Relaxed structures: amorphous SiO2/HfO2 with an oxide layer of 75% Ba and 25% Mo

Each slab has the added oxide between SiO2 below and HfO2 above. Learned potentials melted, quenched and relaxed it. DFT then relaxed only its middle, for up to 12 steps.

A slab (Ba6Hf24Mo2O108Si24), relaxed in r2SCAN:
164
Lattice="10.5 0 0 0 10.5 0 0 0 30" pbc="T T F"
O 4.412 6.795 5.28
O 7.144 5.593 5.382
O 6.762 8.245 5.42
O 9.366 8.758 5.429
O 7.743 0.365 5.614
O 1.712 7.989 5.611
O 1.966 5.513 5.816
Si 6.051 6.814 5.795
O 9.973 4.476 5.863
Si 2.872 6.86 6.001
Si 7.913 9.271 6.009
O 7.751 3.126 6.159
Si 8.308 4.665 6.185
Si 0.274 8.526 6.248
O 5.55 1.588 6.29
Si 7.18 1.645 6.489
Si 0.908 4.649 6.722
O 0.64 10.018 6.74
O 3.124 0.401 6.841
O 1.903 3.441 7.245
Si 4.538 0.977 7.408
O 5.881 6.712 7.407
O 10.245 7.582 7.448
O 8.402 5.485 7.582
O 3.268 7.054 7.579
Si 1.796 0.036 7.711
O 7.734 9.245 7.658
O 4.245 4.676 7.783
O 7.498 1.3 8.067
O 0.429 5.288 8.155
Si 4.544 6.226 8.165
Si 9.655 6.299 8.233
Si 3.195 3.532 8.257
O 5.365 10.351 8.258
O 4.045 2.17 8.366
O 1.057 1.199 8.605
Si 6.973 10.341 8.616
O 2.264 9.379 8.756
O 9.838 3.164 9.509
O 3.001 3.949 9.78
O 9.325 5.978 9.818
O 4.698 6.384 9.76
Si 0.265 1.89 9.882
O 7.354 4.133 9.912
Si 8.881 4.382 10.198
O 7.07 10.297 10.181
Si 2.371 8.881 10.283
O 1.686 7.396 10.375
Ba 5.683 2.654 10.642
O 3.943 8.71 10.722
O 10.014 0.724 10.756
O 1.371 2.367 10.995
Si 4.512 7.236 11.125
Si 2.422 3.582 11.235
O 1.712 9.899 11.361
O 1.482 4.868 11.612
Si 1.788 6.451 11.713
O 9.163 4.159 11.814
O 5.925 7.29 11.899
Si 0.303 10.444 11.995
O 3.383 6.566 12.102
O 3.493 3.2 12.321
O 9.838 9.139 12.254
O 8.465 7.058 12.562
Ba 7.545 10.42 12.566
O 0.693 6.996 12.729
O 7.198 2.487 12.825
Si 8.096 3.819 13.009
Si 6.966 6.637 12.968
O 6.902 5.018 13.064
Si 9.834 7.751 13.128
O 0.273 0.756 13.359
Ba 0.893 3.153 13.963
O 8.955 3.837 14.361
O 6.589 7.237 14.411
O 1.683 5.643 14.719
O 9.734 7.904 14.703
O 7.279 9.759 15.097
Ba 5.613 3.357 15.214
Si 6.573 8.407 15.559
O 2.345 10.191 15.617
O 4.923 8.663 15.813
O 4.173 5.499 15.856
Ba 9.812 9.898 16.128
O 4.679 0.949 16.223
Ba 9.049 5.707 16.19
Mo 2.506 5.754 16.238
Mo 3.821 9.984 16.468
O 1.75 4.176 16.845
O 2.03 7.466 16.81
O 7.245 7.722 16.847
O 7.101 4.181 16.864
O 3.288 9.84 18.226
O 8.449 9.628 18.518
O 8.286 2.268 18.618
O 2.967 5.782 18.56
O 8.263 5.911 18.643
O 0.717 9.416 18.65
O 0.517 2.282 18.698
O 3.007 2.345 18.686
O 5.778 2.318 18.73
O 0.433 5.885 18.653
O 5.756 5.946 18.746
O 5.866 9.438 18.711
Hf 7.036 4.097 18.802
Hf 1.703 7.499 18.878
Hf 7.032 7.602 18.896
Hf 1.804 4.04 18.974
Hf 1.82 0.715 19.134
Hf 7.125 0.661 19.116
O 3.271 7.777 20.107
Hf 4.426 2.421 20.208
Hf 9.605 2.401 20.189
Hf 4.401 5.877 20.171
Hf 9.59 5.88 20.194
Hf 4.513 9.411 20.221
Hf 9.681 9.403 20.162
O 8.504 7.721 20.337
O 3.243 4.143 20.429
O 8.506 4.117 20.354
O 3.261 0.567 20.502
O 8.504 0.624 20.58
O 0.521 4.125 20.612
O 5.735 4.145 20.623
O 0.525 7.633 20.606
O 0.532 0.617 20.672
O 5.793 0.635 20.694
O 5.757 7.678 20.66
O 4.622 2.394 22.336
O 9.876 2.393 22.312
O 4.622 5.893 22.334
O 9.875 5.891 22.312
O 4.621 9.393 22.335
O 9.875 9.392 22.312
O 1.904 2.386 22.521
O 7.149 2.395 22.519
O 1.903 5.888 22.518
O 7.149 5.893 22.52
O 1.904 9.389 22.521
O 7.147 9.394 22.522
Hf 0.79 0.637 22.8
Hf 6.034 0.644 22.817
Hf 0.79 4.137 22.797
Hf 6.034 4.143 22.818
Hf 0.789 7.638 22.797
Hf 6.034 7.642 22.817
Hf 3.37 2.387 23.919
Hf 8.627 2.392 23.899
Hf 3.369 5.887 23.916
Hf 8.627 5.891 23.899
Hf 3.37 9.387 23.919
Hf 8.626 9.392 23.899
O 2.221 0.637 24.34
O 4.665 0.641 24.291
O 7.478 0.645 24.334
O 9.917 0.642 24.267
O 2.222 4.137 24.334
O 4.665 4.141 24.293
O 7.48 4.144 24.335
O 9.92 4.139 24.267
O 2.222 7.637 24.335
O 4.665 7.639 24.292
O 7.48 7.642 24.334
O 9.919 7.643 24.266

A slab (Ba6Hf24Mo2O108Si24), relaxed in r2SCAN:
164
Lattice="10.5 0 0 0 10.5 0 0 0 30" pbc="T T F"
O 4.008 6.889 5.254
O 0.987 2.714 5.392
O 1.86 5.415 5.38
O 1.375 8.033 5.438
O 0.278 0.039 5.584
O 5.607 4.732 5.624
O 6.736 7.254 5.639
O 9.162 8.438 5.792
Si 5.41 6.345 5.948
Si 2.464 6.873 5.851
O 5.872 1.86 5.975
Si 0.933 4.253 6.013
O 9.908 4.815 6.119
Si 0.179 8.973 6.091
Si 1.073 1.298 6.244
O 6.916 9.828 6.237
Si 6.163 3.413 6.441
Si 7.649 8.38 6.429
O 2.594 0.757 6.465
O 7.766 3.491 6.46
Si 6.219 0.589 6.972
Si 8.824 4.387 7.26
O 1.383 4.031 7.543
O 5.21 6.527 7.547
O 2.664 7.051 7.471
O 4.829 0.07 7.668
O 0.377 8.959 7.689
O 0.527 1.597 7.773
Si 3.307 0.58 7.92
O 5.564 3.476 7.942
O 8.032 5.595 7.939
O 7.77 8.082 8.04
O 7.292 1.156 8.084
Si 3.836 6.4 8.398
O 3.392 2.081 8.542
Si 0.557 3.048 8.522
O 9.531 3.603 8.5
O 3.46 4.846 8.52
Si 4.21 3.451 8.806
O 2.446 10.055 8.882
Si 8.169 6.827 8.974
Si 10.196 8.833 9.162
O 9.138 10.052 9.308
O 9.668 7.297 9.4
Si 7.951 0.662 9.519
O 3.894 7.123 9.797
O 1.127 2.996 10.003
O 8.628 1.906 10.338
O 7.341 6.511 10.314
O 4.506 3.465 10.397
O 0.796 8.932 10.373
Si 2.134 9.812 10.424
O 6.826 0.048 10.532
O 1.881 0.689 11.224
O 3.411 9.201 11.223
Si 3.982 7.655 11.303
Si 1.362 2.209 11.386
Si 7.089 7.169 11.81
O 5.482 7.513 11.824
O 7.925 8.573 11.835
Si 8.859 2.035 11.966
Si 4.12 3.389 11.969
Si 7.234 10.05 12.069
O 0.007 2.221 12.239
O 2.527 2.972 12.17
O 2.911 6.975 12.287
O 8.451 0.561 12.537
O 8.293 3.318 12.695
O 4.252 4.844 12.68
O 5.03 2.381 12.766
O 7.537 6.296 13.068
O 6.072 9.878 13.127
Ba 10.115 5.121 13.281
Ba 3.799 0.342 13.497
Si 3.31 5.939 13.521
O 1.981 5.338 14.153
Ba 6.391 4.116 14.272
O 4.285 6.632 14.583
O 7.088 1.391 14.726
Ba 6.294 8.13 15.264
O 1.918 0.786 15.611
O 9.315 4.264 15.851
O 4.865 2.545 16.032
O 4.828 0.066 16.081
Mo 6.326 1.257 16.239
Ba 9.991 1.432 16.52
O 0.411 6.339 16.564
Hf 3.272 1.485 16.744
Ba 3.103 5.953 16.899
O 7.344 10.299 16.995
O 7.245 2.618 17.072
O 5.65 6.455 17.067
O 8.312 6.689 17.125
Mo 9.592 5.42 17.161
O 2.257 3.133 17.31
O 3.271 0.696 18.593
O 0.13 4.607 18.631
O 8.203 4.672 18.63
Hf 6.726 6.287 18.613
O 5.836 1.252 18.849
O 0.399 8.603 18.771
O 0.722 1.274 18.948
O 8.467 1.329 18.884
O 5.685 4.484 18.908
O 3.241 8.225 19.004
O 6.254 8.324 18.982
Hf 7.135 10.156 19.065
Hf 7.118 2.955 19.172
Hf 1.752 3.329 19.21
Hf 1.933 9.797 19.338
O 2.838 5.03 19.427
O 8.488 6.689 20.07
Hf 4.653 8.359 20.343
O 8.632 9.809 20.326
Hf 4.427 1.14 20.387
Hf 9.799 1.263 20.391
O 3.257 2.768 20.45
Hf 4.434 4.548 20.447
Hf 9.536 4.886 20.422
Hf 9.874 8.149 20.385
O 8.509 3.087 20.654
O 5.403 6.439 20.692
O 3.314 9.98 20.846
O 5.86 10.062 20.821
O 5.776 2.879 20.889
O 0.496 3.086 20.857
O 0.413 6.418 20.932
O 0.606 10.007 20.931
O 4.597 1.225 22.544
O 9.848 1.228 22.533
O 4.597 4.724 22.544
O 9.851 4.73 22.53
O 4.593 8.232 22.545
O 9.847 8.239 22.53
O 1.879 1.229 22.735
O 7.125 1.226 22.738
O 1.879 4.726 22.732
O 7.125 4.729 22.73
O 1.876 8.23 22.737
O 7.123 8.229 22.731
Hf 0.764 2.977 23.015
Hf 6.012 2.977 23.024
Hf 0.766 6.478 23.013
Hf 6.011 6.478 23.025
Hf 0.763 9.981 23.018
Hf 6.008 9.978 23.027
Hf 3.349 1.226 24.13
Hf 8.602 1.227 24.12
Hf 3.348 4.724 24.128
Hf 8.601 4.729 24.115
Hf 3.347 8.227 24.131
Hf 8.6 8.229 24.116
O 4.645 2.973 24.5
O 7.456 2.981 24.546
O 9.896 2.979 24.486
O 2.203 6.475 24.546
O 4.646 6.476 24.5
O 7.457 6.48 24.544
O 9.898 6.481 24.483
O 4.644 9.977 24.506
O 7.455 9.976 24.549
O 9.896 9.981 24.493
O 2.201 2.978 24.551
O 2.201 9.979 24.551

A slab (Ba6Hf24Mo2O108Si24), relaxed in r2SCAN:
164
Lattice="10.5 0 0 0 10.5 0 0 0 30" pbc="T T F"
O 7.545 0.778 5.238
O 10.329 0.141 5.355
O 1.851 8.677 5.466
O 4.796 1.503 5.582
O 2.276 0.732 5.732
O 2.401 5.958 5.684
O 6.737 3.185 5.75
Si 8.825 0.057 5.967
Si 6.364 1.635 5.995
O 4.416 7.71 5.968
O 8.548 8.969 5.962
Si 2.773 7.508 6.12
Si 1.202 10.078 6.06
O 2.776 3.269 6.242
O 6.147 5.694 6.162
Si 3.366 1.736 6.349
O 0.393 4.509 6.698
Si 2.027 4.667 6.652
Si 6.69 4.343 6.863
O 9.346 6.672 6.903
Si 5.548 6.995 6.924
Si 8.456 7.984 7.228
O 8.212 4.478 7.406
O 6.854 7.806 7.436
O 8.913 0.657 7.499
Si 9.656 5.201 7.514
O 6.475 1.238 7.578
O 2.497 7.604 7.719
O 0.888 9.844 7.65
O 3.584 1.217 7.865
O 5.593 3.934 8.005
O 2.55 5.073 8.14
O 4.798 6.534 8.284
O 9.142 8.653 8.532
Si 7.773 1.135 8.561
O 1.187 2.159 8.551
Si 3.217 6.475 8.63
Si 0.05 9.358 8.952
Si 2.734 1.88 9.083
O 8.766 2.307 9.121
O 10.115 5.268 9.061
Si 10.325 1.866 9.431
O 3.64 3.108 9.621
Si 5.216 3.641 9.609
O 7.245 0.149 9.736
O 10.294 0.265 9.84
O 0.912 8.398 9.84
O 6.18 2.405 10.175
O 2.904 6.781 10.191
O 2.541 0.886 10.322
Si 9.957 4.533 10.596
O 0.028 2.908 10.665
O 5.272 4.759 10.721
Si 6.393 0.951 10.867
Si 2.056 8.008 10.873
O 8.499 4.74 11.087
O 4.966 0.378 11.318
O 3.07 9.143 11.316
Si 3.355 0.221 11.571
O 0.553 4.957 11.818
O 1.236 7.449 12.108
O 7.425 0.951 12.15
Ba 3.326 5.107 12.341
O 2.771 0.82 12.922
Ba 7.009 4.184 12.911
Ba 0.046 1.29 12.957
O 4.435 7.515 13.096
Si 0.08 4.835 13.425
Si 0.616 7.629 13.588
Si 6.938 0.648 13.712
O 9.563 3.643 13.657
O 6.115 9.714 13.686
O 10.089 6.359 13.828
O 10.235 8.996 13.77
O 6.803 6.678 13.939
O 6.084 1.895 14.137
Mo 5.672 7.952 14.189
O 1.422 4.617 14.345
O 1.926 7.547 14.491
O 8.279 0.451 14.64
O 3.926 4.208 14.694
Ba 3.907 1.382 15.3
Hf 9.227 9.134 15.534
Si 2.587 4.36 15.569
O 4.802 7.925 15.815
O 7.41 8.495 15.782
O 8.282 2.846 16.299
O 2.211 3.039 16.405
O 0.01 7.935 16.405
Hf 2.066 7.952 16.424
O 2.402 9.831 16.459
O 2.589 5.706 16.613
O 9.604 0.221 16.751
Mo 8.059 1.244 16.825
O 6.364 0.58 16.86
Ba 9.659 5.438 17.294
Hf 6.207 8.093 17.399
O 7.208 6.421 17.6
O 1.858 7.597 18.444
Ba 1.895 0.584 18.484
O 8.011 1.399 18.631
O 4.723 6.813 18.555
O 7.574 9.141 18.595
O 4.89 9.266 18.589
Hf 2.972 5.595 18.717
O 7.901 4.128 18.801
O 4.625 4.281 18.794
O 1.174 4.719 18.832
Hf 6.337 5.415 19.113
Hf 6.154 0.293 19.182
O 4.366 1.373 19.173
O 10.26 2.067 19.737
O 9.795 7.026 19.748
Hf 8.267 2.853 20.229
Hf 4.734 2.93 20.345
O 6.544 7.015 20.328
Hf 1.112 7.88 20.339
Hf 4.514 8.122 20.265
Hf 8.3 8.206 20.265
Hf 0.861 3.516 20.353
O 6.503 1.772 20.536
O 2.873 6.654 20.506
O 2.884 3.801 20.744
O 2.757 9.286 20.67
O 6.328 4.239 20.832
O 9.969 9.336 20.782
O 6.187 9.541 20.809
O 9.681 4.326 20.891
O 4.591 2.977 22.448
O 8.093 2.979 22.446
O 1.083 8.229 22.443
O 4.592 8.227 22.443
O 8.102 8.229 22.443
O 1.089 2.978 22.45
O 1.09 0.256 22.637
O 4.591 0.253 22.639
O 8.093 0.256 22.634
O 1.088 5.503 22.639
O 4.589 5.502 22.64
O 8.09 5.505 22.635
Hf 2.837 4.388 22.933
Hf 6.34 4.389 22.93
Hf 9.838 4.386 22.93
Hf 2.838 9.642 22.926
Hf 6.343 9.64 22.924
Hf 9.841 9.637 22.928
Hf 1.09 1.722 24.032
Hf 4.591 1.724 24.029
Hf 8.093 1.723 24.028
Hf 1.087 6.976 24.027
Hf 4.59 6.975 24.026
Hf 8.092 6.975 24.026
O 2.84 3.017 24.405
O 6.342 3.017 24.401
O 9.836 3.015 24.404
O 2.836 8.268 24.394
O 6.343 8.267 24.394
O 9.841 8.266 24.405
O 2.84 0.576 24.453
O 6.342 0.575 24.452
O 9.84 0.572 24.455
O 2.839 5.828 24.455
O 6.34 5.827 24.453
O 9.837 5.823 24.455

A slab (Ba6Hf24Mo2O108Si24), relaxed in r2SCAN:
164
Lattice="10.5 0 0 0 10.5 0 0 0 30" pbc="T T F"
O 3.939 5.173 5.375
O 6.318 6.711 5.352
O 8.316 8.392 5.53
O 1.421 1.264 5.606
O 9.181 1.003 5.672
O 1.202 4.577 5.67
O 3.978 0.631 5.806
O 5.67 9.144 5.838
O 0.269 9.429 5.806
O 8.992 4.563 5.868
O 10.44 6.802 5.878
O 6.534 1.057 6.031
Si 5.37 5.598 6.043
Si 6.825 8.054 6.113
Si 0.126 0.5 6.189
O 6.305 4.277 6.2
Si 9.786 8.22 6.237
Si 2.709 4.539 6.262
Si 10.389 5.257 6.351
Si 5.329 0.082 6.481
Si 2.78 1.459 6.475
O 3.137 3.019 6.56
Si 7.97 1.132 6.753
Si 7.769 4.099 6.858
O 8.038 2.604 7.388
O 4.993 6.322 7.444
O 2.613 5.385 7.647
O 7.034 8.044 7.742
O 0.086 0.824 7.801
O 9.595 8.329 7.852
O 8.042 10.459 7.865
O 2.591 0.856 7.976
O 10.423 5.112 7.985
O 5.168 0.045 8.104
O 7.86 4.992 8.208
Si 8.206 8.943 8.431
Si 3.793 6.082 8.487
Si 1.27 0.757 8.903
O 2.923 7.462 9.003
Si 9.235 4.966 9.077
O 1.234 9.693 9.345
Si 5.127 9.771 9.569
O 4.546 5.618 9.854
O 5.392 8.152 9.895
Si 2.444 8.795 9.948
O 9.261 3.642 10.041
O 8.078 8.84 10.014
O 1.187 1.832 10.068
O 9.411 6.248 10.053
O 3.627 9.927 10.09
O 6.222 0.096 10.463
Si 5.456 6.749 10.761
O 6.989 6.319 10.972
Ba 1.583 5.919 11.238
Si 7.397 9.685 11.233
O 2.015 8.286 11.369
Si 8.551 6.45 11.485
Si 1.406 2.095 11.683
Si 9.44 3.615 11.687
O 8.562 0.117 11.756
O 0.563 3.513 11.928
O 2.904 2.234 12.093
O 8.885 5.008 12.202
O 4.697 6.554 12.172
Ba 5.412 2.37 12.32
O 6.559 8.882 12.344
O 0.481 0.965 12.447
O 9.125 7.577 12.398
O 8.788 2.424 12.548
Si 9.377 0.908 12.91
O 2.43 6.604 13.463
Si 3.987 6.981 13.601
O 4.289 8.609 13.671
O 5.581 0.47 13.782
O 6.753 4.078 13.838
Ba 1.717 9.358 13.78
Si 5.785 9.376 13.755
O 9.259 0.259 14.328
O 9.261 4.968 14.936
O 4.495 6.293 14.95
O 6.637 8.871 14.985
O 1.72 2.471 15.146
Ba 8.992 7.865 15.129
Mo 7.58 4.532 15.296
Ba 1.459 5.172 15.463
O 7.155 6.26 15.823
O 1.252 7.816 15.791
O 1.836 10.417 16.314
Ba 7.244 0.404 16.391
O 7.886 3.054 16.368
O 5.81 4.346 16.547
Mo 1.739 1.604 16.643
Hf 5.298 6.38 16.793
O 3.216 2.128 17.55
O 8.58 9.041 17.538
O 0.278 2.077 17.595
O 3.272 6.23 17.574
O 5.464 8.189 17.632
O 0.364 6.14 17.718
Hf 1.653 7.689 17.672
Hf 6.875 3.675 18.125
O 8.23 5.13 18.526
O 3.083 8.94 18.721
O 5.601 2.027 18.794
O 8.357 2.049 18.803
O 5.587 5.425 18.817
O 0.426 8.91 18.936
O 1.853 4.213 19.267
Hf 8.675 8.893 19.386
Hf 3.611 1.973 19.532
Hf 3.469 5.535 19.513
Hf 5.272 8.807 19.463
Hf 10.303 1.949 19.577
Hf 0.286 5.481 19.574
O 6.896 10.179 19.551
O 1.715 0.948 19.706
O 6.98 7.687 19.826
O 1.818 6.809 19.864
Hf 7.316 5.736 20.142
Hf 1.862 9.442 20.121
Hf 7.018 1.604 20.202
O 4.216 0.176 20.329
O 9.446 0.246 20.339
O 6.984 3.674 20.3
O 9.347 6.968 20.312
O 4.101 3.689 20.372
O 9.857 3.72 20.353
O 4.349 7.222 20.391
O 0.452 5.454 21.949
O 0.452 1.944 21.951
O 5.702 1.945 21.953
O 5.702 5.45 21.953
O 0.454 8.952 21.95
O 5.703 8.951 21.953
O 3.175 1.955 22.146
O 8.424 1.956 22.146
O 3.175 5.454 22.147
O 8.424 5.454 22.145
O 3.175 8.953 22.146
O 8.426 8.953 22.146
Hf 4.291 0.204 22.436
Hf 9.541 0.204 22.434
Hf 4.289 3.704 22.439
Hf 9.538 3.706 22.436
Hf 4.29 7.205 22.436
Hf 9.54 7.204 22.434
Hf 1.704 1.951 23.535
Hf 6.955 1.952 23.537
Hf 1.704 5.453 23.535
Hf 6.955 5.453 23.537
Hf 1.704 8.952 23.535
Hf 6.956 8.952 23.536
O 0.411 0.204 23.907
O 5.662 0.204 23.909
O 0.412 3.705 23.905
O 5.662 3.703 23.91
O 0.411 7.205 23.907
O 5.662 7.207 23.909
O 2.852 0.203 23.959
O 8.103 0.203 23.959
O 2.852 3.703 23.963
O 8.103 3.705 23.963
O 2.852 7.203 23.96
O 8.104 7.202 23.961

A slab (Ba6Hf24Mo2O108Si24), relaxed in r2SCAN:
164
Lattice="10.5 0 0 0 10.5 0 0 0 30" pbc="T T F"
O 1.486 5.811 5.164
O 2.027 2.975 5.42
O 1.448 0.438 5.458
O 0.643 8.482 5.52
O 9.312 0.175 5.839
O 3.98 1.221 5.835
O 10.128 4.132 5.917
Si 1.259 4.335 5.877
O 6.756 0.891 6.001
Si 1.515 7.2 6.073
O 5.111 9.277 6.082
Si 0.287 9.986 6.08
Si 2.407 1.551 6.154
O 3.102 7.544 6.287
Si 5.26 0.381 6.406
Si 8.188 0.898 6.813
Si 4.492 8.036 6.965
O 8.543 2.497 7.14
O 7.865 5.227 7.094
Si 9.067 4.085 7.172
O 5.612 6.841 7.16
O 1.867 4.511 7.38
O 0.76 6.857 7.479
O 0.387 9.993 7.703
O 2.063 1.444 7.784
O 5.217 0.581 8.007
Si 6.961 6.324 7.959
O 8.077 10.421 8.158
Si 0.943 5.465 8.3
O 10.018 4.666 8.423
O 7.754 7.709 8.392
O 4.125 8.691 8.422
Si 0.948 0.635 8.704
Si 7.736 9.164 9.14
Si 4.861 9.972 9.115
O 10.37 1.715 9.333
O 6.631 5.399 9.253
O 1.608 5.825 9.696
O 6.238 9.383 9.762
O 1.482 10.206 9.923
O 4.006 0.278 10.165
O 8.122 3.171 10.182
O 8.772 9.168 10.367
Si 7.092 4.445 10.49
Si 9.501 2.331 10.595
O 5.686 3.889 11.082
Si 2.112 6.238 11.162
O 2.279 7.897 11.287
O 3.495 5.383 11.429
Si 1.658 9.471 11.363
O 9.069 1.042 11.525
O 10.426 3.338 11.47
O 7.866 5.458 11.498
O 3.528 2.525 11.59
Si 3.914 0.919 11.659
Si 9.158 9.875 11.792
Si 4.277 3.971 11.909
O 0.212 9.444 12.073
O 1.02 5.718 12.227
O 2.674 10.434 12.228
O 5.237 0.579 12.442
Si 0.36 4.282 12.742
Ba 4.997 8.515 13.031
O 8.211 9.534 13.015
Si 8.02 5.356 13.116
O 4.418 4.12 13.507
O 6.971 4.167 13.516
O 9.497 4.788 13.509
Ba 7.23 1.355 13.823
O 1.305 3.637 13.817
O 7.742 6.743 13.861
O 3.038 8.357 14.615
O 5.193 6.375 14.918
Mo 5.719 4.714 14.991
O 6.248 9.458 15.11
O 5.063 1.291 15.196
Ba 2.547 5.767 15.165
Hf 7.965 8.3 15.24
Ba 2.608 1.983 15.331
O 9.928 7.612 15.852
O 8.901 10.041 15.864
O 7.206 4.588 15.968
Si 5.442 0.025 16.097
O 4.596 3.965 16.118
Si 2.78 8.927 16.085
O 1.55 10.047 16.215
Ba 9.75 5.149 16.478
O 4.074 9.787 16.634
O 1.62 3.836 16.856
O 7.365 7.507 16.904
Hf 10.31 9.198 16.886
O 2.263 7.66 17.01
O 6.415 0.555 17.286
Ba 6.794 3.399 18.171
O 0.671 5.638 18.634
O 8.867 9.091 18.569
O 8.708 1.73 18.721
O 8.521 5.557 18.717
O 5.808 5.663 18.688
O 1.031 1.849 18.81
Hf 1.863 3.865 18.79
O 0.813 9.093 18.773
Hf 7.512 0.082 18.909
O 3.659 2.042 18.856
O 3.18 5.47 18.892
Hf 7.158 7.093 18.909
Hf 2.02 7.219 19.092
O 3.27 8.996 19.092
O 6.235 9.025 19.206
Hf 2 0.206 19.36
O 5.91 1.092 20.034
Hf 9.87 2.054 20.318
O 0.482 3.786 20.299
Hf 4.623 5.491 20.319
Hf 9.766 5.466 20.285
Mo 4.51 2.135 20.448
Hf 4.686 8.798 20.44
Hf 9.893 8.936 20.397
O 5.6 3.597 20.481
O 0.548 7.248 20.544
O 0.571 0.196 20.73
O 5.774 7.115 20.683
O 8.48 7.302 20.707
O 8.455 0.1 20.802
O 3.168 3.606 20.819
O 8.574 3.691 20.834
O 3.273 7.174 20.808
O 3.415 0.359 20.862
O 4.396 1.962 22.482
O 9.643 1.971 22.47
O 4.4 5.464 22.479
O 9.645 5.469 22.473
O 4.4 8.957 22.485
O 9.648 8.966 22.474
O 1.869 1.957 22.666
O 7.116 1.972 22.674
O 1.87 5.456 22.668
O 7.118 5.474 22.678
O 1.874 8.956 22.673
O 7.118 8.969 22.677
Hf 2.986 0.208 22.964
Hf 8.231 0.221 22.957
Hf 2.986 3.709 22.959
Hf 8.231 3.721 22.958
Hf 2.988 7.205 22.963
Hf 8.233 7.22 22.963
Hf 0.396 1.959 24.054
Hf 5.647 1.967 24.067
Hf 0.397 5.457 24.057
Hf 5.647 5.467 24.069
Hf 0.398 8.957 24.058
Hf 5.649 8.964 24.072
O 4.35 0.214 24.443
O 9.6 0.221 24.428
O 4.353 3.716 24.436
O 9.604 3.717 24.43
O 4.35 7.208 24.445
O 9.602 7.215 24.436
O 1.541 0.207 24.481
O 6.793 0.218 24.486
O 1.545 3.706 24.48
O 6.796 3.718 24.489
O 1.542 7.204 24.482
O 6.795 7.22 24.495

A slab (Ba6Hf24Mo2O108Si24), relaxed in r2SCAN:
164
Lattice="10.5 0 0 0 10.5 0 0 0 30" pbc="T T F"
O 3.78 10.468 5.204
O 1.109 0.936 5.282
O 9.047 0.356 5.493
O 6.567 9.819 5.463
O 8.426 7.992 5.621
Si 2.573 0.771 5.963
Si 8.095 9.594 5.995
Si 10.237 1.318 6.117
O 10.096 2.97 6.128
O 6.473 6.124 6.12
Si 5.128 10.182 6.128
O 3.135 2.263 6.302
O 8.878 5.301 6.367
Si 7.968 6.648 6.477
O 5.051 3.951 6.647
O 5.435 1.147 6.81
O 4.681 8.892 7.013
Si 4.541 2.48 7.098
Si 9.962 4.317 7.09
Si 5.628 5.337 7.27
O 0.673 5.413 7.369
O 2.347 10.496 7.399
O 8.275 9.634 7.607
O 10.433 0.871 7.672
O 2.32 7.533 7.788
O 4.578 6.407 7.878
O 7.896 7.128 8.046
Si 3.906 7.888 8.027
Si 0.96 6.769 8.263
O 10.276 7.886 8.251
Si 1.273 0.52 8.503
O 9.624 3.639 8.537
O 6.603 4.826 8.469
Si 8.754 8.41 8.559
O 4.354 2.448 8.704
O 1.817 1.935 9.077
O 2.81 4.417 9.408
O 4.425 8.396 9.498
O 7.673 2.186 9.565
Si 3.032 2.834 9.623
O 1.038 9.977 9.687
O 1.148 6.344 9.836
Si 8.79 3.234 9.866
Si 6.607 4.965 10.067
O 8.384 8.82 10.062
Ba 6.004 0.684 10.368
O 8.174 4.694 10.466
Si 2.353 5.51 10.534
O 6.159 6.465 10.482
O 5.676 3.878 10.803
Si 4.86 7.419 10.76
O 3.577 6.465 10.952
O 9.764 2.786 11.121
O 3.178 2.527 11.202
Si 1.18 9.827 11.326
Si 8.874 9.281 11.551
O 8.702 0.391 11.651
O 10.412 8.822 11.74
O 1.876 4.69 11.843
O 5.426 8.398 11.911
O 2.585 9.401 11.854
O 0.746 0.77 11.99
Si 9.819 1.521 12.139
Si 5.658 3.446 12.413
O 5.528 1.862 12.53
Si 2.801 3.502 12.538
O 7.925 8.566 12.623
Ba 8.849 5.761 12.898
O 4.252 4.171 12.97
O 6.821 4.205 13.196
Si 6.375 8.39 13.291
O 3.729 7.224 13.636
Ba 3.439 0.385 13.686
O 9.505 1.922 13.656
O 2.222 2.703 13.742
O 1.096 6.038 14.144
O 6.632 7.045 14.129
O 5.832 9.614 14.16
Mo 2.409 7.065 14.707
O 8.984 4.226 14.98
Ba 5.587 5.15 15.23
O 1.61 8.617 15.216
Mo 9.012 2.53 15.439
O 7.459 1.742 15.467
O 0.355 2.086 15.961
O 3.106 6.273 16.164
Ba 0.841 4.732 16.494
Ba 6.573 9.906 16.534
O 1.714 0.04 17.026
Hf 0.568 8.802 17.037
O 9.441 10.079 16.992
O 9.902 7.09 17.081
Si 1.236 1.536 17.218
O 8.912 3.007 17.235
O 2.424 2.602 17.539
O 2.058 8.086 18.356
O 5.043 8.25 18.477
O 0.248 1.576 18.601
O 5.126 2.062 18.563
O 4.978 5.167 18.618
O 2.446 5.155 18.68
O 7.809 5.164 18.669
Hf 3.757 3.476 18.915
O 10.296 5.026 18.866
Hf 3.626 6.851 18.935
Hf 9.152 10.491 18.936
Hf 9.156 6.749 18.958
O 10.219 8.71 19.038
O 7.529 9.382 19.014
Hf 8.859 3.457 19.199
O 7.932 1.538 19.298
Hf 6.142 1.817 20.238
Hf 6.35 5.285 20.191
O 7.475 7.044 20.225
Hf 6.079 8.618 20.154
O 2.295 3.212 20.33
Hf 1.188 5.076 20.321
Hf 1.288 8.591 20.312
O 2.258 10.345 20.319
Hf 1.223 1.492 20.435
O 7.375 3.559 20.564
O 2.363 6.876 20.587
O 4.878 3.476 20.727
O 10.299 6.801 20.701
O 4.922 6.874 20.7
O 5.367 10.461 20.723
O 10.148 0.072 20.77
O 10.251 3.342 20.756
O 0.889 1.666 22.405
O 6.142 1.667 22.411
O 0.892 5.162 22.403
O 6.141 5.168 22.411
O 0.891 8.663 22.405
O 6.144 8.663 22.409
O 3.616 1.669 22.607
O 8.862 1.667 22.599
O 3.615 5.17 22.605
O 8.864 5.17 22.598
O 3.614 8.671 22.607
O 8.866 8.667 22.599
Hf 4.73 3.421 22.896
Hf 9.979 3.418 22.885
Hf 4.728 6.921 22.897
Hf 9.98 6.918 22.886
Hf 4.73 10.419 22.898
Hf 9.979 10.419 22.887
Hf 2.143 1.668 23.991
Hf 7.396 1.666 23.993
Hf 2.142 5.166 23.991
Hf 7.397 5.168 23.992
Hf 2.141 8.667 23.992
Hf 7.398 8.665 23.993
O 0.849 3.418 24.359
O 3.291 3.418 24.419
O 6.103 3.421 24.368
O 8.543 3.418 24.411
O 0.849 6.918 24.36
O 3.288 6.918 24.42
O 6.102 6.923 24.367
O 8.546 6.916 24.416
O 0.85 10.418 24.36
O 3.29 10.419 24.422
O 6.104 10.417 24.367
O 8.545 10.417 24.414
